Relaxed structures: R-3m RbNdS2(10-14) on R-3m RbYS2(10-14)

1 cell of RbNdS2(10-14) on 1 of RbYS2(10-14), with [1-210] along [1-210]; the film is strained by −1.2% and −3.5% in the plane and +1.4% along its normal. The learned potential PET-MAD placed the film on the substrate, for up to three pairs of terminations. DFT then relaxed up to 6 Å on each side of the interface, with the rest of the substrate held and the rest of the film rigid, and the same atoms of each slab alone.

The interface (6 Nd, 13 Rb, 26 S and 7 Y atoms), relaxed in r2SCAN+rVV10:
52
Lattice="4.0475 0 0 0 8.9362 0 0 0 50.4" pbc="T T F"
Rb 0.006 6.787 6.627
S 2.026 0.532 6.668
Y 4.047 2.256 7.103
S 2.025 4.167 7.092
S 0.001 2.355 9.742
Rb 2.026 8.656 9.843
Y 2.023 4.265 9.851
S 0 6.103 10.064
S 2.024 4.202 12.631
Rb 0 1.603 12.855
Y 0 6.071 12.855
S 2.024 7.941 13.079
S 0 6.035 15.619
Rb 2.024 3.437 15.843
Y 2.024 7.905 15.843
S 0 0.838 16.067
S 2.024 7.868 18.607
Y 0 0.802 18.83
Rb 0 5.27 18.83
S 2.024 2.671 19.054
S 0 0.775 21.598
Y 2.024 2.643 21.824
Rb 2.024 7.111 21.807
S 0.001 4.51 22.045
S 2.025 2.63 24.596
Rb 0.001 0.044 24.82
Y 0.001 4.493 24.808
S 2.025 6.369 24.997
S 0.002 4.448 27.598
Nd 2.026 6.395 27.85
Rb 2.026 1.944 27.866
S 0.002 8.356 28.081
S 2.026 6.388 30.726
Rb 0.002 3.883 30.954
Nd 0.002 8.338 30.955
S 2.026 1.366 31.192
S 0.003 8.271 33.81
Nd 2.025 1.349 34.056
Rb 2.026 5.82 34.058
S 4.047 3.368 34.307
S 2.027 1.258 36.92
Nd 0.001 3.273 37.166
Rb 0.002 7.743 37.168
S 2.023 5.291 37.417
S 0.003 3.313 40.111
Rb 2.027 0.85 40.327
Nd 2.025 5.276 40.345
S 4.046 7.294 40.494
S 2.026 5.423 43.246
Nd 0.001 7.446 43.308
S 2.024 0.365 43.638
Rb 0.005 2.901 43.644

The strained slab of R-3m RbNdS2(10-14) alone (6 Nd, 6 Rb and 12 S atoms), relaxed in r2SCAN+rVV10:
24
Lattice="4.0475 0 0 0 8.9362 0 0 0 30.24" pbc="T T F"
Rb 2.027 1.961 7.118
S 0.003 4.536 7.183
Nd 2.027 6.364 7.587
S 0.003 8.358 7.59
S 2.027 6.488 10.323
Rb 0.003 3.952 10.47
Nd 0.003 8.483 10.452
S 2.027 1.473 10.688
S 0.004 8.399 13.326
Nd 2.026 1.478 13.572
Rb 2.026 5.948 13.573
S 0 3.496 13.823
S 2.028 1.386 16.436
Nd 0.002 3.401 16.682
Rb 0.003 7.871 16.683
S 2.024 5.419 16.933
S 0.003 3.441 19.627
Rb 2.028 0.978 19.842
Nd 2.025 5.404 19.861
S 4.047 7.422 20.01
S 2.027 5.551 22.762
Nd 0.001 7.574 22.824
S 2.025 0.493 23.154
Rb 0.006 3.029 23.16
